Relaxed structures from a DFT study of interstitial O next to interstitial O in Ga2O3 (C2/m)

They can include metastable forms and reference structures, such as a clean host or a free molecule. Learned potentials proposed many of the starting structures, and made any amorphous part.

A periodic cell (Ga68O104, charge +2), relaxed in HSE06:
172
Lattice="-3.3664 -4.563 -11.2802 -1.3865 -12.168 5.6401 -10.8923 6.084 -5.6401" pbc="T T T"
Ga -13.558 1.514 -15.26
O -13.077 -4.566 -13.536
O -13.12 -1.491 -13.526
O -13.096 1.517 -13.488
Ga -10.144 -3.026 -13.024
Ga -10.196 -0.011 -12.947
O -9.184 -1.515 -12.683
O -9.231 -4.564 -12.629
Ga -13.44 -6.065 -12.37
Ga -13.461 -3.004 -12.436
Ga -13.451 0.005 -12.335
O -11.532 -2.966 -11.778
O -11.546 0.02 -11.659
O -11.55 -6.039 -11.556
O -5.42 -4.559 -11.615
O -13.629 -4.454 -11.057
O -13.563 -7.577 -10.864
O -7.482 -6.081 -10.898
O -7.472 -3.046 -10.915
O -13.597 -1.499 -10.939
Ga -11.606 -4.341 -10.49
Ga -11.659 -7.768 -10.31
Ga -11.69 -1.415 -10.272
Ga -11.705 -10.716 -10.226
Ga -5.586 -6.077 -10.215
Ga -5.573 -3.05 -10.221
Ga -11.708 1.556 -10.233
O -9.773 -1.492 -9.954
O -9.801 -7.628 -9.89
O -3.668 -6.075 -9.922
O -9.825 -4.565 -9.883
O -9.797 1.541 -9.918
Ga -8.79 -9.147 -9.612
Ga -8.824 -6.092 -9.608
Ga -8.814 -3.023 -9.621
Ga -8.801 0.024 -9.629
O -11.932 -2.95 -9.18
O -12.043 -12.214 -9.079
O -12.03 -9.206 -9.079
O -5.924 -7.6 -9.072
O -12.779 -5.54 -9.135
O -5.921 -4.558 -9.06
O -5.915 -1.528 -9.073
O -12.057 0.045 -9.079
O -12.054 3.045 -9.042
O -11.979 -6.57 -8.665
O -13.127 -4.752 -8.04
O -8.344 0.004 -7.858
O -8.314 -12.173 -7.834
O -8.309 -9.151 -7.846
O -8.374 -6.092 -7.837
O -8.366 -3.038 -7.847
Ga -11.586 -3.027 -7.359
Ga -5.452 -13.677 -7.291
Ga -5.485 -10.638 -7.342
Ga -11.604 -9.167 -7.295
Ga -5.456 -7.592 -7.304
Ga -5.45 -4.559 -7.292
Ga -5.464 -1.533 -7.3
Ga -11.588 0.012 -7.308
Ga -11.589 3.046 -7.268
O -4.467 -12.146 -7.006
O -10.59 -10.668 -7.016
O -4.487 -9.124 -7.027
O -4.467 -6.078 -7.005
O -10.595 -4.557 -7.008
O -4.464 -3.04 -6.993
O -10.61 -1.516 -7.021
O -10.599 1.526 -7.005
O -10.599 4.57 -7.008
O -10.536 -7.709 -6.915
Ga -11.425 -6.15 -6.843
Ga -8.675 -13.697 -6.686
Ga -8.682 -10.657 -6.678
Ga -8.631 -7.634 -6.69
Ga -8.664 -4.555 -6.684
Ga -2.549 -3.08 -6.674
Ga -8.693 -1.513 -6.697
Ga -8.687 1.524 -6.71
O -6.799 -13.702 -6.003
O -6.771 -10.649 -5.992
O -12.942 -9.117 -5.992
O -6.792 -7.595 -5.997
O -6.799 -4.567 -6
O -6.801 -1.523 -6.002
O -6.795 1.522 -6.024
O -12.97 -6.125 -5.863
O -8.842 -12.161 -5.282
O -8.834 -9.145 -5.267
O -8.863 -6.082 -5.276
O -2.711 -4.554 -5.276
O -8.849 -3.04 -5.274
O -8.847 -0.005 -5.303
O -8.848 3.042 -5.299
O -2.739 -1.552 -5.198
Ga -6.991 -12.188 -4.599
Ga -6.994 -9.118 -4.581
Ga -6.951 -6.084 -4.596
Ga -6.974 -3.047 -4.587
Ga -6.968 -0.019 -4.615
Ga -6.95 3.024 -4.625
Ga -13.117 -7.603 -4.487
O -5.035 -15.211 -4.259
O -5.063 -12.207 -4.292
Ga -4.208 -10.637 -4.335
O -5.073 -9.08 -4.261
O -11.183 -7.573 -4.253
O -5.039 -6.085 -4.254
O -11.174 -4.58 -4.27
O -5.071 -3.055 -4.252
O -11.18 -1.533 -4.278
O -5.049 -0.007 -4.281
O -11.187 1.521 -4.276
Ga -10.199 -9.108 -3.99
Ga -4.022 -7.586 -3.98
Ga -4.056 -4.56 -3.983
Ga -10.188 -3.049 -3.978
Ga -10.193 -0.002 -4.022
Ga -10.204 3.052 -4.022
Ga -4.046 -13.707 -3.941
Ga -10.15 -6.081 -3.927
Ga -4.109 -1.539 -3.923
O -7.286 1.511 -3.484
O -7.273 -10.656 -3.441
O -7.31 -7.6 -3.43
O -7.315 -4.574 -3.438
O -7.302 -1.523 -3.422
O -3.62 -10.785 -2.347
O -9.73 -9.12 -2.219
O -3.588 -7.623 -2.193
O -9.714 -6.083 -2.171
O -3.604 -4.543 -2.206
O -9.735 -3.039 -2.189
O -3.619 -1.52 -2.171
O -3.606 1.509 -2.207
O -3.634 -13.686 -2.15
Ga -6.852 -10.652 -1.667
Ga -6.823 -7.614 -1.667
Ga -6.816 -4.58 -1.683
Ga -6.847 -1.521 -1.649
O -5.853 -12.169 -1.382
O -5.809 -9.15 -1.411
O -5.832 -6.097 -1.372
O -11.981 -4.546 -1.356
O -5.874 -3.043 -1.344
Ga -3.919 -6.053 -1.061
Ga -10.073 -7.618 -1.043
Ga -10.082 -4.573 -1.034
Ga -3.947 -3.037 -1.024
Ga -3.94 0.002 -1.022
Ga -4.03 -12.303 -0.869
Ga -3.979 -9.012 -0.905
O -2.067 -9.153 -0.409
O -8.163 -7.625 -0.368
O -2.045 -6.089 -0.375
O -8.173 -4.587 -0.39
O -2.051 -3.037 -0.35
O -4.112 -10.657 0.319
O -4.096 -7.589 0.397
O -10.227 -6.09 0.367
O -4.098 -4.561 0.358
Ga -2.182 -7.59 1.04
Ga -2.205 -4.546 1.04
Ga -2.208 -10.652 1.107
O -6.409 -9.132 1.34
O -6.423 -6.095 1.367
Ga -5.453 -10.658 1.666
Ga -5.451 -7.608 1.695
O -2.534 -9.117 2.2
O -2.55 -6.079 2.176
O -2.584 -12.146 2.273
Ga -2.085 -12.158 4.034

A periodic cell (Ga68O104), relaxed in HSE06:
172
Lattice="-3.3664 -4.563 -11.2802 -1.3865 -12.168 5.6401 -10.8923 6.084 -5.6401" pbc="T T T"
Ga -13.527 1.543 -15.236
O -13.072 -4.551 -13.584
O -13.104 -1.515 -13.504
O -13.124 1.521 -13.445
Ga -10.166 -3.028 -12.973
Ga -10.203 0.013 -12.948
O -9.172 -4.545 -12.687
O -9.195 -1.5 -12.665
Ga -13.359 -6.084 -12.454
Ga -13.403 -3.054 -12.396
Ga -13.454 -0.034 -12.32
O -11.492 -6.08 -11.755
O -11.517 -3.02 -11.709
O -11.554 0.006 -11.65
O -5.379 -4.54 -11.602
O -13.518 -7.593 -11.086
O -13.518 -4.567 -11.087
O -7.437 -6.072 -10.882
O -7.424 -3.008 -10.884
O -13.593 -1.528 -10.923
Ga -11.694 -10.668 -10.266
Ga -11.626 -7.627 -10.332
Ga -11.623 -4.548 -10.335
Ga -11.676 -1.502 -10.273
Ga -5.557 -6.07 -10.204
Ga -5.532 -3.021 -10.207
Ga -11.699 1.514 -10.217
O -9.724 -7.633 -9.998
O -9.722 -4.543 -10
O -9.76 -1.494 -9.95
O -3.646 -6.052 -9.89
O -9.792 1.521 -9.913
Ga -8.801 -9.155 -9.617
Ga -8.824 -6.088 -9.62
Ga -8.799 -3.02 -9.624
Ga -8.79 0.015 -9.624
O -11.925 -9.155 -9.156
O -11.799 -6.088 -9.235
O -11.914 -3.019 -9.168
O -12.067 -12.169 -9.079
O -5.902 -7.599 -9.06
O -5.889 -4.544 -9.06
O -5.874 -1.501 -9.06
O -12.044 -0.008 -9.082
O -12.031 3.02 -9.054
O -13.711 -4.605 -8.357
O -13.708 -7.53 -8.348
O -8.352 -0.011 -7.852
O -8.339 -12.154 -7.814
O -8.377 -9.12 -7.836
O -8.386 -6.095 -7.845
O -8.377 -3.065 -7.85
Ga -11.778 -6.096 -7.397
Ga -11.67 -3.08 -7.353
Ga -5.43 -13.675 -7.297
Ga -5.442 -10.65 -7.306
Ga -11.661 -9.107 -7.34
Ga -5.459 -7.621 -7.282
Ga -5.494 -4.592 -7.279
Ga -5.474 -1.539 -7.278
Ga -11.596 -0.026 -7.307
Ga -11.588 3.027 -7.281
O -4.43 -12.157 -7.02
O -10.631 -10.621 -7.011
O -4.449 -9.133 -7.01
O -10.694 -7.58 -7.026
O -4.476 -6.097 -6.994
O -10.7 -4.606 -7.034
O -10.641 -1.564 -7.025
O -10.608 1.498 -7.01
O -10.607 4.552 -6.991
O -4.531 -3.079 -6.924
Ga -8.708 -10.629 -6.671
Ga -8.768 -7.601 -6.691
Ga -8.777 -4.586 -6.704
Ga -8.722 -1.542 -6.711
Ga -8.697 1.515 -6.701
Ga -8.671 -13.666 -6.636
Ga -2.636 -3.155 -6.537
O -6.754 -13.661 -5.977
O -6.776 -10.636 -5.995
O -12.991 -9.128 -5.997
O -6.812 -7.619 -6.001
O -13.036 -6.092 -5.976
O -6.844 -4.597 -6.006
O -6.84 -1.549 -6.009
O -6.829 1.534 -6
O -8.824 -12.146 -5.266
O -8.86 -9.126 -5.278
O -8.886 -6.105 -5.289
O -8.885 -3.07 -5.318
O -8.866 -0.009 -5.317
O -8.865 3.048 -5.284
O -2.734 -4.597 -5.225
O -2.768 -1.545 -5.081
Ga -6.923 -12.153 -4.582
Ga -6.944 -9.124 -4.604
Ga -6.976 -6.099 -4.619
Ga -6.995 -3.064 -4.625
Ga -6.987 -0.009 -4.618
Ga -6.986 3.04 -4.595
Ga -13.111 -7.615 -4.55
O -4.989 -12.156 -4.253
O -11.202 -7.619 -4.273
O -5.051 -6.11 -4.255
O -11.212 -4.571 -4.289
O -11.199 -1.513 -4.304
O -11.192 1.54 -4.286
O -4.992 -15.168 -4.229
Ga -3.961 -13.664 -4.184
Ga -3.966 -10.645 -4.191
O -5.007 -9.148 -4.247
O -5.085 -3.066 -4.229
O -5.092 -0.011 -4.192
Ga -10.201 -9.124 -3.982
Ga -4.029 -7.614 -3.967
Ga -10.231 -6.092 -4.003
Ga -10.23 -3.047 -4.047
Ga -10.213 0.011 -4.046
Ga -10.205 3.061 -3.994
Ga -4.094 -4.58 -3.943
Ga -4.142 -1.543 -3.853
O -7.311 -4.582 -3.459
O -7.307 -1.535 -3.471
O -7.309 1.517 -3.45
O -7.269 -10.639 -3.429
O -7.296 -7.613 -3.444
O -9.715 -3.055 -2.305
O -9.744 -9.128 -2.208
O -3.606 -7.608 -2.178
O -9.756 -6.1 -2.23
O -3.575 -4.55 -2.191
O -3.574 -1.509 -2.13
O -3.574 1.537 -2.127
O -3.98 -13.68 -1.887
O -3.98 -10.664 -1.889
Ga -6.863 -7.569 -1.668
Ga -6.804 -4.547 -1.703
Ga -6.777 -1.507 -1.723
Ga -6.858 -10.621 -1.647
O -5.833 -6.073 -1.388
O -11.973 -4.55 -1.357
O -5.807 -3.035 -1.417
O -5.913 -9.083 -1.294
O -5.974 -12.164 -1.215
Ga -10.037 -4.557 -1.115
Ga -10.089 -7.603 -1.044
Ga -3.926 -6.056 -1.046
Ga -3.918 -3.035 -1.001
Ga -3.914 0.015 -0.973
Ga -4.018 -9.018 -0.91
Ga -4.121 -12.173 -0.671
O -2.101 -9.139 -0.366
O -8.202 -7.591 -0.37
O -2.047 -6.093 -0.364
O -8.153 -4.576 -0.431
O -2.03 -3.04 -0.339
O -4.112 -7.586 0.411
O -10.232 -6.07 0.359
O -4.08 -4.57 0.369
O -4.156 -10.638 0.559
Ga -2.203 -7.594 1.05
Ga -2.226 -10.647 1.082
Ga -2.204 -4.551 1.055
O -6.41 -6.111 1.346
O -6.466 -9.125 1.419
Ga -5.46 -7.621 1.707
Ga -5.527 -10.651 1.791
O -2.51 -12.17 2.245
O -2.524 -9.104 2.217
O -2.543 -6.074 2.206
Ga -2.066 -12.162 4.015

A periodic cell (Ga68O104, charge -2), relaxed in HSE06:
172
Lattice="-3.3664 -4.563 -11.2802 -1.3865 -12.168 5.6401 -10.8923 6.084 -5.6401" pbc="T T T"
Ga -13.591 -1.496 -15.234
Ga -13.504 1.582 -15.243
O -13.117 -4.537 -13.514
O -13.121 -1.511 -13.464
O -13.113 1.517 -13.448
Ga -10.192 -3.061 -12.941
Ga -10.201 -0.033 -12.908
O -9.196 -4.569 -12.639
O -9.195 -1.549 -12.646
Ga -13.436 -6.084 -12.416
Ga -13.449 -3.038 -12.321
Ga -13.45 0.017 -12.284
O -11.565 -6.038 -11.69
O -11.542 -3.036 -11.659
O -5.404 -4.567 -11.646
O -11.548 -0.043 -11.627
O -13.707 -7.521 -11.184
O -7.436 -6.059 -10.912
O -13.606 -4.519 -10.934
O -7.44 -3.029 -10.907
O -13.612 -1.526 -10.902
Ga -11.704 -4.579 -10.276
Ga -11.76 -7.666 -10.197
Ga -5.554 -6.068 -10.216
Ga -5.564 -3.036 -10.22
Ga -11.705 -1.523 -10.24
O -9.776 -7.506 -10.055
Ga -11.718 1.523 -10.145
O -3.642 -6.034 -9.881
O -9.788 -4.544 -9.924
O -9.782 -1.512 -9.913
O -9.785 1.504 -9.798
Ga -9.086 -9.156 -9.601
Ga -8.789 -6.061 -9.633
Ga -8.804 -3.035 -9.634
Ga -8.784 -0.003 -9.602
O -12.006 -12.19 -9.056
O -11.195 -9.271 -9.113
O -13.399 -8.419 -9.142
O -5.916 -7.587 -9.054
O -12.041 -6.079 -9.112
O -5.919 -4.556 -9.065
O -12.033 -3.051 -9.097
O -5.836 -1.501 -9.051
O -12.037 -0.025 -9.046
O -12.1 3.031 -8.95
O -8.425 -9.145 -7.87
O -8.342 -6.089 -7.856
O -8.346 -3.059 -7.867
O -8.344 -12.191 -7.841
O -13.142 -8.311 -7.779
O -8.323 0.007 -7.83
Ga -5.477 -10.643 -7.319
Ga -5.458 -7.611 -7.287
Ga -11.65 -6.143 -7.318
Ga -5.473 -4.585 -7.287
Ga -11.563 -3.066 -7.327
Ga -5.176 -1.489 -7.319
Ga -11.583 -0.026 -7.273
Ga -11.544 -9.149 -7.237
Ga -11.59 3.034 -7.215
O -4.477 -12.15 -7.122
O -4.48 -9.134 -7.008
O -4.474 -6.102 -6.996
O -10.62 -4.611 -7.04
O -10.573 -1.541 -7.027
O -10.606 1.502 -6.96
O -10.603 4.567 -6.967
O -10.602 -10.709 -6.89
O -10.583 -7.59 -6.934
O -4.485 -3.14 -6.866
Ga -8.668 -13.706 -6.679
Ga -8.693 -10.655 -6.689
Ga -8.698 -7.609 -6.701
Ga -8.708 -4.577 -6.705
Ga -2.502 -2.98 -6.723
Ga -8.618 -1.53 -6.712
Ga -8.705 1.524 -6.663
O -6.784 -13.684 -6.02
O -6.821 -10.627 -6.023
O -6.822 -7.617 -6.014
O -13.001 -6.084 -6.033
O -6.826 -4.587 -6.008
O -12.918 -3.058 -6.042
O -6.732 -1.525 -6.024
O -6.845 1.568 -5.976
O -12.833 -9.209 -5.736
O -8.827 -12.187 -5.258
O -8.865 -9.13 -5.26
O -8.857 -6.079 -5.274
O -8.843 -3.037 -5.335
O -8.844 -0.003 -5.281
O -2.697 -4.608 -5.231
O -2.695 -1.554 -5.244
O -8.869 3.059 -5.239
Ga -6.955 -12.159 -4.592
Ga -6.98 -9.108 -4.602
Ga -6.981 -6.064 -4.597
Ga -6.94 -3.024 -4.635
Ga -6.934 -0.03 -4.623
Ga -6.967 3.017 -4.568
Ga -13.104 -7.664 -4.536
O -5.046 -12.105 -4.39
O -5.065 -15.224 -4.346
O -5.067 -9.097 -4.275
O -5.065 -6.077 -4.282
O -11.185 -4.566 -4.313
O -11.182 -1.501 -4.32
O -11.215 1.542 -4.253
O -11.186 -7.597 -4.201
O -5.051 -3.061 -4.217
O -5.042 -0.047 -4.171
Ga -10.197 -3.033 -4.065
Ga -4.104 -13.665 -4.043
Ga -4.061 -10.613 -4.013
Ga -10.202 -9.126 -3.954
Ga -4.07 -7.585 -3.979
Ga -10.193 -6.077 -3.977
Ga -4.051 -4.573 -3.966
Ga -10.205 0.027 -4.007
Ga -4.036 -1.566 -3.945
O -7.324 -4.538 -3.464
O -7.305 -1.522 -3.451
O -7.304 -10.623 -3.44
O -7.325 -7.587 -3.443
O -7.29 1.491 -3.43
O -9.688 -3.029 -2.33
O -4.453 -13.543 -2.168
O -3.642 -10.624 -2.225
O -9.742 -9.116 -2.173
O -3.606 -7.574 -2.211
O -9.74 -6.069 -2.199
O -3.59 -4.561 -2.189
O -3.571 -1.545 -2.176
O -3.57 1.505 -2.197
Ga -6.917 -10.551 -1.653
Ga -6.841 -7.555 -1.672
Ga -6.859 -4.517 -1.696
Ga -6.844 -1.51 -1.674
O -5.853 -6.036 -1.47
O -5.861 -9.069 -1.379
O -11.988 -4.57 -1.439
O -5.844 -3.022 -1.424
O -5.986 -11.99 -1.13
Ga -3.928 -9.1 -1.072
Ga -10.07 -4.503 -1.105
Ga -4.037 -12.099 -1.015
Ga -10.078 -7.583 -1.015
Ga -3.961 -6.053 -1.018
Ga -3.955 -3.059 -1.005
Ga -3.915 -0.019 -1.043
O -8.184 -7.617 -0.377
O -2.051 -6.08 -0.359
O -8.201 -4.529 -0.396
O -2.052 -3.046 -0.306
O -4.05 -7.651 0.335
O -4.098 -10.634 0.376
O -10.173 -6.082 0.392
O -4.163 -4.557 0.383
Ga -2.203 -10.668 1.014
Ga -2.191 -7.607 1.023
Ga -8.245 -6.152 1.015
O -6.296 -6.26 1.129
Ga -2.277 -4.552 1.071
O -6.421 -9.181 1.378
Ga -5.44 -10.695 1.672
Ga -5.365 -7.7 1.653
O -2.542 -12.181 2.199
O -2.54 -9.135 2.172
O -2.572 -6.09 2.19
Ga -2.088 -12.173 3.977
Ga -2.08 -9.125 3.954

A periodic cell (Ga68O104, charge +2), relaxed in DD-r2SCAN (26.5% exact exchange):
172
Lattice="-3.3153 -4.5262 -11.2031 -1.3831 -12.0698 5.6015 -10.7797 6.0349 -5.6015" pbc="T T T"
Ga -13.398 1.502 -15.154
O -12.923 -4.53 -13.438
O -12.964 -1.477 -13.434
O -12.94 1.509 -13.394
Ga -10.031 -3.002 -12.931
Ga -10.082 -0.011 -12.859
O -9.073 -1.502 -12.597
O -9.122 -4.528 -12.542
Ga -13.291 -6.018 -12.28
Ga -13.309 -2.977 -12.347
Ga -13.299 0.008 -12.25
O -11.4 -2.94 -11.688
O -11.414 0.022 -11.575
O -11.421 -5.993 -11.469
O -5.346 -4.523 -11.532
O -13.482 -4.416 -10.978
O -13.452 -1.488 -10.868
O -13.417 -7.513 -10.789
O -7.395 -6.032 -10.825
O -7.385 -3.023 -10.842
Ga -11.489 -4.309 -10.409
Ga -11.578 -10.628 -10.157
Ga -11.53 -7.703 -10.237
Ga -5.504 -3.026 -10.151
Ga -11.564 -1.407 -10.203
Ga -11.582 1.54 -10.162
Ga -5.517 -6.028 -10.144
O -3.618 -6.026 -9.85
O -9.667 -1.483 -9.881
O -9.689 -7.569 -9.819
O -9.721 -4.53 -9.81
O -9.69 1.526 -9.846
Ga -8.71 -3.002 -9.553
Ga -8.697 0.022 -9.561
Ga -8.682 -9.075 -9.544
Ga -8.72 -6.043 -9.541
O -12.65 -5.498 -9.066
O -11.819 -2.927 -9.113
O -11.921 -12.115 -9.016
O -11.909 -9.131 -9.016
O -5.86 -7.54 -9.009
O -5.857 -4.521 -8.996
O -5.851 -1.516 -9.009
O -11.936 0.041 -9.016
O -11.932 3.017 -8.979
O -11.838 -6.514 -8.608
O -12.983 -4.723 -7.967
O -8.213 -12.076 -7.779
O -8.205 -9.079 -7.79
O -8.273 -6.043 -7.782
O -8.264 -3.015 -7.793
O -8.243 0.002 -7.802
Ga -5.426 -10.553 -7.291
Ga -5.395 -7.53 -7.253
Ga -11.469 -3.005 -7.307
Ga -11.471 0.01 -7.258
Ga -5.392 -13.567 -7.24
Ga -11.487 -9.094 -7.246
Ga -5.389 -4.521 -7.241
Ga -5.406 -1.52 -7.249
Ga -11.472 3.02 -7.218
O -4.411 -12.048 -6.957
O -10.475 -10.583 -6.97
O -4.43 -9.051 -6.981
O -4.41 -6.028 -6.959
O -10.48 -4.521 -6.961
O -10.495 -1.505 -6.974
O -10.485 1.511 -6.958
O -10.484 4.532 -6.962
O -10.42 -7.651 -6.871
O -4.406 -3.014 -6.948
Ga -11.302 -6.103 -6.79
Ga -8.591 1.51 -6.661
Ga -8.58 -13.587 -6.637
Ga -8.586 -10.572 -6.629
Ga -8.534 -7.574 -6.643
Ga -8.568 -4.518 -6.637
Ga -2.511 -3.051 -6.625
Ga -8.598 -1.503 -6.648
O -6.721 -13.592 -5.956
O -6.713 -7.534 -5.95
O -6.721 -4.53 -5.954
O -6.724 -1.512 -5.955
O -6.719 1.508 -5.976
O -6.692 -10.564 -5.944
O -12.806 -9.041 -5.946
O -12.837 -6.078 -5.821
O -8.758 -0.006 -5.267
O -8.758 3.016 -5.265
O -8.752 -12.065 -5.248
O -8.744 -9.073 -5.233
O -8.774 -6.034 -5.244
O -2.678 -4.518 -5.242
O -8.76 -3.017 -5.24
O -2.707 -1.542 -5.165
Ga -6.917 -12.09 -4.566
Ga -6.879 -6.035 -4.564
Ga -6.902 -3.023 -4.554
Ga -6.896 -0.019 -4.58
Ga -6.878 2.999 -4.591
Ga -6.921 -9.044 -4.548
Ga -12.986 -7.545 -4.457
O -5.009 -12.107 -4.255
Ga -4.159 -10.548 -4.299
O -4.982 -15.088 -4.226
O -5.02 -9.003 -4.228
O -11.071 -7.512 -4.222
O -4.986 -6.035 -4.221
O -11.063 -4.546 -4.237
O -5.018 -3.032 -4.219
O -11.069 -1.522 -4.243
O -4.996 -0.007 -4.247
O -11.075 1.507 -4.241
Ga -10.091 -9.036 -3.962
Ga -3.971 -7.523 -3.951
Ga -4.004 -4.523 -3.954
Ga -10.085 -0.003 -3.989
Ga -10.096 3.027 -3.993
Ga -3.997 -13.596 -3.912
Ga -10.039 -6.033 -3.897
Ga -10.08 -3.026 -3.948
Ga -4.059 -1.528 -3.895
O -7.22 1.498 -3.456
O -7.206 -10.571 -3.416
O -7.245 -7.537 -3.405
O -7.249 -4.538 -3.413
O -7.235 -1.512 -3.395
O -3.584 -10.678 -2.324
O -9.626 -9.048 -2.203
O -3.54 -7.563 -2.178
O -9.609 -6.035 -2.154
O -3.559 -4.508 -2.19
O -9.631 -3.016 -2.171
O -3.573 -1.509 -2.155
O -3.561 1.496 -2.19
O -3.583 -13.568 -2.136
Ga -6.791 -10.568 -1.655
Ga -6.762 -7.554 -1.655
Ga -6.753 -4.546 -1.671
Ga -6.787 -1.51 -1.634
O -5.794 -12.071 -1.373
O -5.752 -9.078 -1.404
O -5.772 -6.051 -1.365
O -11.863 -4.51 -1.348
O -5.815 -3.019 -1.336
Ga -3.879 -6.006 -1.05
Ga -9.974 -7.558 -1.034
Ga -9.982 -4.537 -1.024
Ga -3.906 -3.014 -1.015
Ga -3.899 0.001 -1.013
Ga -3.987 -12.201 -0.862
Ga -3.937 -8.945 -0.905
O -2.044 -9.083 -0.401
O -8.084 -7.564 -0.361
O -2.021 -6.042 -0.367
O -8.093 -4.551 -0.381
O -2.029 -3.013 -0.343
O -4.075 -10.572 0.317
O -4.06 -7.53 0.39
O -10.134 -6.041 0.362
O -4.061 -4.526 0.353
Ga -2.165 -7.531 1.033
Ga -2.186 -4.51 1.033
Ga -2.191 -10.567 1.1
O -6.353 -9.059 1.335
O -6.366 -6.047 1.362
Ga -5.398 -10.573 1.656
Ga -5.395 -7.547 1.685
O -2.521 -9.044 2.187
O -2.538 -6.032 2.162
O -2.57 -12.05 2.257
Ga -2.076 -12.06 4.006

A periodic cell (Ga68O104), relaxed in DD-r2SCAN (26.5% exact exchange):
172
Lattice="-3.3153 -4.5262 -11.2031 -1.3831 -12.0698 5.6015 -10.7797 6.0349 -5.6015" pbc="T T T"
Ga -13.366 1.528 -15.129
O -12.921 -4.514 -13.479
O -12.95 -1.501 -13.407
O -12.967 1.513 -13.351
Ga -10.05 -3.003 -12.882
Ga -10.086 0.014 -12.856
O -9.057 -4.508 -12.603
O -9.08 -1.487 -12.578
Ga -13.212 -6.036 -12.355
Ga -13.254 -3.028 -12.3
Ga -13.302 -0.031 -12.232
O -11.36 -6.032 -11.672
O -11.384 -2.994 -11.624
O -11.42 0.008 -11.565
O -5.302 -4.502 -11.515
O -13.373 -7.534 -10.995
O -13.373 -4.529 -10.995
O -7.349 -6.023 -10.81
O -7.333 -2.982 -10.811
O -13.446 -1.516 -10.848
Ga -11.495 -7.568 -10.261
Ga -11.491 -4.51 -10.264
Ga -11.563 -10.584 -10.194
Ga -11.545 -1.489 -10.202
Ga -5.488 -6.021 -10.131
Ga -5.457 -2.996 -10.135
Ga -11.573 1.501 -10.145
O -9.61 -7.576 -9.93
O -9.607 -4.503 -9.934
O -9.648 -1.479 -9.878
O -3.595 -6.004 -9.817
O -9.684 1.51 -9.839
Ga -8.721 -6.04 -9.552
Ga -8.69 -2.993 -9.554
Ga -8.681 0.017 -9.554
Ga -8.692 -9.083 -9.547
O -11.657 -6.039 -9.175
O -11.799 -9.085 -9.091
O -11.783 -2.991 -9.103
O -11.944 -12.071 -9.013
O -5.837 -7.537 -8.994
O -5.822 -4.505 -8.995
O -5.808 -1.488 -8.995
O -11.92 -0.008 -9.016
O -11.911 2.995 -8.99
O -13.52 -7.444 -8.266
O -13.52 -4.579 -8.272
O -8.236 -12.056 -7.756
O -8.275 -9.046 -7.778
O -8.285 -6.047 -7.79
O -8.278 -3.041 -7.792
O -8.252 -0.012 -7.792
Ga -11.676 -6.048 -7.351
Ga -5.378 -10.563 -7.25
Ga -11.543 -9.032 -7.287
Ga -11.555 -3.06 -7.3
Ga -11.478 -0.028 -7.254
Ga -5.367 -13.566 -7.242
Ga -5.399 -7.558 -7.23
Ga -5.434 -4.554 -7.226
Ga -5.42 -1.527 -7.225
Ga -11.471 3.001 -7.23
O -4.373 -12.06 -6.966
O -10.515 -10.533 -6.96
O -4.392 -9.056 -6.959
O -10.582 -7.515 -6.976
O -10.589 -4.575 -6.983
O -10.528 -1.555 -6.973
O -10.494 1.484 -6.961
O -4.418 -6.045 -6.945
O -4.474 -3.051 -6.877
O -10.492 4.514 -6.945
Ga -8.686 -4.552 -6.655
Ga -8.63 -1.532 -6.659
Ga -8.572 -13.556 -6.586
Ga -8.61 -10.543 -6.619
Ga -8.675 -7.54 -6.642
Ga -8.604 1.502 -6.649
Ga -2.6 -3.125 -6.489
O -12.858 -9.052 -5.952
O -6.733 -7.558 -5.952
O -6.767 -4.56 -5.958
O -6.765 -1.538 -5.96
O -6.753 1.52 -5.95
O -6.672 -13.549 -5.927
O -6.694 -10.55 -5.944
O -12.91 -6.043 -5.927
O -8.794 -6.057 -5.253
O -8.796 -3.047 -5.279
O -8.777 -0.01 -5.277
O -8.729 -12.046 -5.229
O -8.767 -9.052 -5.241
O -2.7 -4.563 -5.19
O -8.775 3.023 -5.248
O -2.739 -1.539 -5.055
Ga -6.867 -9.05 -4.569
Ga -6.904 -6.051 -4.584
Ga -6.925 -3.042 -4.59
Ga -6.916 -0.01 -4.583
Ga -6.913 3.015 -4.561
Ga -6.843 -12.054 -4.547
Ga -12.982 -7.554 -4.518
O -11.102 -4.536 -4.251
O -11.087 -1.502 -4.264
O -4.932 -15.044 -4.19
O -4.925 -12.057 -4.206
O -4.947 -9.076 -4.205
O -11.092 -7.558 -4.237
O -4.997 -6.062 -4.22
O -5.033 -3.044 -4.196
O -5.037 -0.012 -4.161
O -11.079 1.527 -4.248
Ga -3.903 -13.553 -4.124
Ga -3.908 -10.559 -4.128
Ga -10.092 -9.049 -3.951
Ga -10.122 -6.043 -3.972
Ga -10.122 -3.024 -4.01
Ga -10.105 0.009 -4.008
Ga -10.096 3.035 -3.961
Ga -3.976 -7.551 -3.935
Ga -4.042 -4.545 -3.912
Ga -4.093 -1.534 -3.824
O -7.2 -10.553 -3.402
O -7.226 -7.553 -3.416
O -7.244 -4.547 -3.43
O -7.24 -1.524 -3.444
O -7.242 1.504 -3.422
O -9.616 -3.032 -2.279
O -9.639 -9.056 -2.189
O -3.557 -7.552 -2.159
O -9.652 -6.053 -2.212
O -3.527 -4.516 -2.173
O -3.525 -1.498 -2.115
O -3.524 1.526 -2.111
O -3.931 -13.565 -1.888
O -3.931 -10.583 -1.89
Ga -6.798 -7.509 -1.653
Ga -6.738 -4.512 -1.689
Ga -6.712 -1.495 -1.71
Ga -6.801 -10.535 -1.632
O -5.771 -6.026 -1.377
O -5.744 -3.011 -1.409
O -5.852 -9.013 -1.284
O -11.854 -4.516 -1.347
O -5.917 -12.066 -1.207
Ga -9.939 -4.524 -1.098
Ga -9.989 -7.543 -1.035
Ga -3.883 -6.01 -1.033
Ga -3.875 -3.011 -0.99
Ga -3.87 0.015 -0.963
Ga -3.979 -8.951 -0.898
Ga -4.086 -12.075 -0.667
O -2.081 -9.069 -0.357
O -8.119 -7.533 -0.36
O -2.023 -6.045 -0.353
O -8.07 -4.542 -0.423
O -2.006 -3.016 -0.329
O -4.074 -7.524 0.409
O -10.137 -6.023 0.355
O -4.041 -4.535 0.366
O -4.123 -10.547 0.548
Ga -2.186 -7.534 1.048
Ga -2.209 -10.561 1.077
Ga -2.185 -4.516 1.052
O -6.35 -6.064 1.342
O -6.409 -9.051 1.416
Ga -5.403 -7.561 1.701
Ga -5.475 -10.565 1.782
O -2.503 -12.073 2.233
O -2.512 -9.031 2.208
O -2.528 -6.025 2.198
Ga -2.058 -12.066 3.989
